Relaxed surfaces of CsGa6Sb7 (P21)

Miller indices refer to the conventional cell with roughly a = 6.0 Å, b = 6.0 Å, c = 47.6 Å, beta = 90.0°. A slab's termination, or an adsorbate's site, needn't be the most stable one. Unless it was free, the lattice is the bulk crystal's, which may come from another functional.

A (001) slab (4 Cs, 24 Ga and 28 Sb atoms), relaxed in r2SCAN+rVV10 with the first 46 atoms held:
56
Lattice="6.0503 0 0 0 6.0497 0 0 0 62.8856" pbc="T T F"
Sb 4.626 0.067 13.429
Sb 1.425 2.915 13.434
Ga 3.026 4.516 14.831
Ga 6.049 1.49 15.096
Sb 4.493 3.049 16.499
Sb 1.559 5.984 16.499
Ga 3.026 1.492 18.038
Ga 0.001 4.515 18.038
Sb 1.499 2.989 19.577
Sb 4.553 6.043 19.576
Ga 0.001 1.49 21.137
Ga 3.027 4.516 21.092
Sb 4.531 3.01 22.652
Sb 1.521 6.019 22.653
Ga 3.026 1.489 24.191
Ga 0.001 4.514 24.191
Sb 1.509 2.997 25.729
Sb 4.542 6.03 25.729
Ga 0.001 1.488 27.274
Ga 3.026 4.513 27.26
Sb 4.535 3.003 28.805
Sb 1.517 6.021 28.805
Ga 3.026 1.487 30.343
Ga 0.001 4.511 30.343
Sb 1.506 2.991 31.882
Sb 4.546 6.031 31.882
Ga 0.001 1.485 33.442
Ga 3.026 4.511 33.398
Sb 4.524 3.012 34.957
Sb 1.528 6.007 34.958
Ga 3.027 1.485 36.496
Ga 0.001 4.509 36.496
Sb 4.584 0.017 38.035
Sb 1.468 2.951 38.035
Ga 3.024 4.511 39.438
Ga 0.001 1.484 39.703
Sb 4.45 3.085 41.1
Sb 1.601 5.934 41.105
Ga 3.031 1.48 42.658
Ga 0.006 4.503 42.658
Sb 5.012 0.437 44.179
Sb 1.048 2.522 44.18
Cs 4.12 3.416 46.344
Cs 1.068 0.415 47.452
Sb 2.024 3.491 49.597
Sb 4.042 5.507 49.6
Cs 0.998 2.488 8.455
Sb 4.065 3.502 10.346
Sb 2.011 5.555 10.347
Ga 3.042 1.507 11.875
Ga 0.016 4.533 11.875
Ga 3.045 1.488 51.073
Ga 0.019 4.506 51.074
Sb 1.008 0.491 52.551
Sb 5.066 2.484 52.56
Cs 3.982 5.459 54.404

A (110) slab (12 Cs, 72 Ga and 84 Sb atoms), relaxed in r2SCAN+rVV10 with the first 56 atoms held:
168
Lattice="8.556 0 0 -0.0173 47.6132 0 0 0 27.7955" pbc="T T F"
Ga 1.071 0.01 12.473
Ga 5.349 -0.005 12.472
Sb 3.197 4.617 12.472
Sb 7.497 4.617 12.472
Ga 5.347 6.133 12.472
Ga 1.069 6.178 12.472
Sb 3.143 10.77 12.471
Sb 7.549 10.77 12.471
Ga 5.346 12.174 12.468
Ga 1.068 12.439 12.47
Sb 2.543 16.916 12.475
Sb 8.149 16.915 12.475
Sb 3.918 22.333 12.478
Sb 6.77 22.336 12.479
Cs 6.845 27.431 12.476
Cs 2.602 28.539 12.477
Sb 3.07 33.783 12.475
Sb 7.597 33.778 12.475
Ga 5.334 35.18 12.474
Ga 1.054 35.445 12.474
Sb 3.174 39.926 12.473
Sb 7.494 39.925 12.473
Ga 5.334 41.441 12.473
Ga 1.055 41.485 12.473
Sb 3.188 46.078 12.472
Sb 7.476 46.078 12.472
Sb 1.069 25.283 13.901
Cs 5.347 19.08 14.014
Cs 1.067 20.188 13.978
Sb 5.341 30.703 13.95
Sb 5.347 13.837 14.484
Sb 5.334 36.849 14.548
Sb 1.07 1.542 14.616
Sb 5.348 1.542 14.606
Ga 3.21 3.08 14.611
Ga 7.487 3.08 14.611
Sb 1.069 7.695 14.631
Sb 5.347 7.694 14.59
Ga 3.209 9.233 14.61
Ga 7.485 9.233 14.61
Ga 3.208 15.395 14.615
Ga 7.485 15.395 14.616
Ga 3.212 23.81 14.617
Ga 7.485 23.81 14.621
Ga 3.204 32.225 14.614
Ga 7.48 32.226 14.615
Ga 3.195 38.387 14.612
Ga 7.473 38.387 14.613
Sb 1.055 43.002 14.622
Sb 5.333 43.002 14.6
Ga 3.194 44.54 14.612
Ga 7.472 44.54 14.612
Sb 1.069 13.842 14.733
Sb 1.056 36.849 14.676
Sb 5.346 25.287 15.327
Sb 1.062 30.705 15.278
Cs 6.405 29.97 7.641
Sb 3.221 4.428 7.9
Sb 7.474 4.428 7.9
Sb 3.247 10.531 7.888
Sb 7.454 10.534 7.889
Sb 8.433 23.495 7.893
Sb 3.203 39.743 7.902
Sb 7.461 39.743 7.9
Sb 3.195 45.893 7.9
Sb 7.468 45.893 7.9
Sb 2.553 23.123 8.042
Sb 7.409 33.571 8.035
Cs 2.131 27.205 8.115
Sb 3.234 33.418 8.058
Ga 1.07 5.704 8.646
Ga 1.073 11.781 8.603
Ga 5.348 5.742 8.666
Ga 5.349 11.87 8.689
Cs 5.53 21.233 8.676
Ga 1.082 34.734 8.747
Ga 5.284 34.883 8.727
Ga 1.053 41.026 8.662
Ga 5.332 41.05 8.656
Ga 1.054 47.186 8.655
Ga 5.332 47.193 8.655
Sb 4.027 17.51 8.958
Sb 6.709 17.48 8.95
Sb 5.217 25.452 9.582
Cs 1.078 20.184 10.016
Sb 0.888 30.489 10.04
Ga 3.21 3.137 10.249
Ga 7.487 3.137 10.249
Sb 1.08 13.878 10.158
Ga 3.197 38.447 10.248
Ga 7.464 38.436 10.241
Ga 3.194 44.599 10.247
Ga 7.47 44.6 10.246
Sb 1.07 1.583 10.331
Sb 5.348 1.582 10.34
Sb 1.07 7.715 10.316
Ga 3.196 9.28 10.253
Ga 7.499 9.28 10.253
Sb 1.059 36.89 10.278
Sb 1.054 43.048 10.328
Sb 5.332 43.044 10.347
Sb 5.348 7.74 10.36
Sb 5.349 13.821 10.439
Ga 3.242 15.402 10.375
Ga 7.467 15.381 10.383
Ga 7.356 23.998 10.354
Ga 2.998 32.081 10.418
Ga 7.475 32.187 10.395
Sb 5.323 36.88 10.403
Ga 3.257 23.976 10.514
Sb 5.274 30.729 11.048
Sb 1.026 25.282 11.122
Sb 3.212 4.656 16.748
Sb 7.483 4.656 16.748
Ga 5.347 12.375 16.735
Sb 2.479 22.127 16.682
Sb 8.209 22.127 16.679
Sb 3.306 33.916 16.661
Sb 7.369 33.92 16.66
Sb 3.204 39.974 16.743
Sb 7.459 39.975 16.744
Sb 3.195 46.121 16.748
Sb 7.468 46.121 16.748
Ga 1.071 0.058 16.836
Ga 5.349 0.066 16.833
Ga 1.07 6.203 16.84
Ga 5.348 6.217 16.822
Sb 3.229 10.787 16.756
Sb 7.465 10.788 16.756
Sb 3.914 16.975 16.774
Sb 6.779 16.975 16.774
Cs 3.277 28.086 16.816
Cs 7.404 28.101 16.818
Ga 1.06 35.306 16.842
Ga 5.336 35.562 16.846
Ga 1.054 41.511 16.837
Ga 5.331 41.543 16.843
Ga 1.069 12.301 16.886
Ga 2.872 24.196 18.237
Ga 7.816 24.199 18.234
Sb 5.344 25.231 18.205
Sb 1.065 30.654 18.187
Ga 3.372 14.896 18.263
Ga 7.321 14.896 18.263
Ga 3.398 31.945 18.342
Ga 7.288 31.945 18.339
Ga 3.214 2.649 18.427
Ga 7.483 2.648 18.427
Ga 3.231 8.776 18.431
Ga 7.464 8.777 18.431
Ga 3.19 37.981 18.439
Ga 7.478 37.981 18.439
Ga 3.193 44.116 18.431
Ga 7.47 44.116 18.43
Cs 1.069 18.705 18.505
Cs 5.344 20.994 18.734
Sb 1.069 13.889 19.059
Sb 5.348 1.349 19.186
Sb 1.071 1.356 19.18
Sb 1.069 7.508 19.18
Sb 5.347 7.459 19.199
Sb 5.347 13.466 19.184
Sb 1.057 36.644 19.163
Sb 5.334 36.727 19.246
Sb 1.053 42.815 19.178
Sb 5.331 42.827 19.195
Sb 1.066 25.637 19.294
Sb 5.344 30.586 19.267

A (110) slab (12 Cs, 72 Ga and 84 Sb atoms), relaxed in r2SCAN+rVV10 with the first 56 atoms held:
168
Lattice="8.556 0 0 -0.0173 47.6132 0 0 0 27.7955" pbc="T T F"
Ga 1.071 0.01 12.473
Ga 5.349 -0.005 12.472
Sb 3.197 4.617 12.472
Sb 7.497 4.617 12.472
Ga 5.347 6.133 12.472
Ga 1.069 6.178 12.472
Sb 3.143 10.77 12.471
Sb 7.549 10.77 12.471
Ga 5.346 12.174 12.468
Ga 1.068 12.439 12.47
Sb 2.543 16.916 12.475
Sb 8.149 16.915 12.475
Sb 3.918 22.333 12.478
Sb 6.77 22.336 12.479
Cs 6.845 27.431 12.476
Cs 2.602 28.539 12.477
Sb 3.07 33.783 12.475
Sb 7.597 33.778 12.475
Ga 5.334 35.18 12.474
Ga 1.054 35.445 12.474
Sb 3.174 39.926 12.473
Sb 7.494 39.925 12.473
Ga 5.334 41.441 12.473
Ga 1.055 41.485 12.473
Sb 3.188 46.078 12.472
Sb 7.476 46.078 12.472
Sb 1.069 25.283 13.901
Cs 5.347 19.08 14.014
Cs 1.067 20.188 13.978
Sb 5.341 30.703 13.95
Sb 5.347 13.837 14.484
Sb 5.334 36.849 14.548
Sb 1.07 1.542 14.616
Sb 5.348 1.542 14.606
Ga 3.21 3.08 14.611
Ga 7.487 3.08 14.611
Sb 1.069 7.695 14.631
Sb 5.347 7.694 14.59
Ga 3.209 9.233 14.61
Ga 7.485 9.233 14.61
Ga 3.208 15.395 14.615
Ga 7.485 15.395 14.616
Ga 3.212 23.81 14.617
Ga 7.485 23.81 14.621
Ga 3.204 32.225 14.614
Ga 7.48 32.226 14.615
Ga 3.195 38.387 14.612
Ga 7.473 38.387 14.613
Sb 1.055 43.002 14.622
Sb 5.333 43.002 14.6
Ga 3.194 44.54 14.612
Ga 7.472 44.54 14.612
Sb 1.069 13.842 14.733
Sb 1.056 36.849 14.676
Sb 5.346 25.287 15.327
Sb 1.062 30.705 15.278
Cs 6.398 29.955 7.643
Sb 3.222 4.427 7.899
Sb 7.474 4.427 7.899
Sb 3.249 10.535 7.888
Sb 7.453 10.538 7.89
Sb 8.444 23.492 7.893
Sb 3.203 39.742 7.9
Sb 7.46 39.742 7.898
Sb 3.195 45.892 7.898
Sb 7.468 45.892 7.898
Sb 7.404 33.567 8.03
Sb 2.559 23.094 8.057
Cs 2.125 27.175 8.1
Sb 3.233 33.414 8.055
Ga 1.07 5.705 8.646
Ga 1.074 11.785 8.607
Ga 5.348 5.744 8.667
Ga 5.35 11.877 8.694
Cs 5.543 21.204 8.691
Ga 1.078 34.731 8.746
Ga 5.281 34.883 8.727
Ga 1.053 41.026 8.661
Ga 5.332 41.051 8.656
Ga 1.054 47.186 8.655
Ga 5.332 47.193 8.655
Sb 4.028 17.478 8.89
Sb 6.716 17.451 8.885
Sb 5.209 25.45 9.579
Cs 1.088 20.106 9.982
Sb 0.895 30.497 10.028
Ga 3.21 3.139 10.248
Ga 7.487 3.139 10.248
Sb 1.081 13.881 10.162
Ga 3.196 38.448 10.247
Ga 7.464 38.438 10.24
Ga 3.194 44.601 10.246
Ga 7.47 44.601 10.245
Sb 1.07 1.583 10.331
Sb 5.348 1.581 10.34
Sb 1.07 7.716 10.317
Ga 3.197 9.283 10.251
Ga 7.5 9.282 10.251
Ga 7.356 23.998 10.35
Sb 1.059 36.888 10.277
Sb 1.054 43.047 10.328
Sb 5.332 43.044 10.348
Sb 5.348 7.741 10.361
Sb 5.35 13.827 10.444
Ga 3.244 15.412 10.365
Ga 7.468 15.39 10.373
Ga 3.007 32.084 10.419
Ga 7.478 32.191 10.393
Sb 5.323 36.878 10.403
Ga 3.251 23.977 10.52
Sb 5.28 30.728 11.047
Sb 1.022 25.289 11.123
Sb 3.212 4.655 16.748
Sb 7.483 4.655 16.748
Ga 5.347 12.376 16.736
Sb 2.478 22.125 16.68
Sb 8.209 22.126 16.677
Sb 3.307 33.916 16.661
Sb 7.367 33.919 16.659
Sb 3.204 39.973 16.743
Sb 7.459 39.974 16.744
Sb 3.195 46.12 16.748
Sb 7.468 46.12 16.748
Ga 1.071 0.059 16.837
Ga 5.349 0.067 16.834
Ga 1.07 6.204 16.84
Ga 5.348 6.218 16.823
Sb 3.229 10.786 16.757
Sb 7.465 10.786 16.757
Sb 3.914 16.976 16.775
Sb 6.779 16.977 16.776
Cs 3.273 28.076 16.82
Cs 7.408 28.09 16.822
Ga 1.06 35.304 16.842
Ga 5.336 35.564 16.847
Ga 1.054 41.512 16.837
Ga 5.332 41.544 16.843
Ga 1.069 12.3 16.885
Ga 2.87 24.191 18.237
Ga 7.816 24.194 18.234
Sb 5.343 25.224 18.207
Sb 1.065 30.654 18.187
Ga 3.373 14.899 18.267
Ga 7.321 14.899 18.266
Ga 3.398 31.943 18.341
Ga 7.287 31.943 18.338
Ga 3.214 2.649 18.427
Ga 7.483 2.649 18.428
Ga 3.231 8.776 18.433
Ga 7.464 8.777 18.433
Ga 3.19 37.98 18.44
Ga 7.478 37.98 18.439
Ga 3.193 44.116 18.431
Ga 7.47 44.116 18.431
Cs 1.068 18.696 18.513
Cs 5.343 20.963 18.713
Sb 1.069 13.887 19.058
Sb 5.348 1.347 19.188
Sb 1.071 1.355 19.181
Sb 1.069 7.506 19.182
Sb 5.347 7.456 19.201
Sb 5.347 13.467 19.186
Sb 1.057 36.642 19.165
Sb 5.334 36.725 19.248
Sb 1.053 42.813 19.18
Sb 5.331 42.825 19.196
Sb 1.065 25.636 19.289
Sb 5.343 30.58 19.262
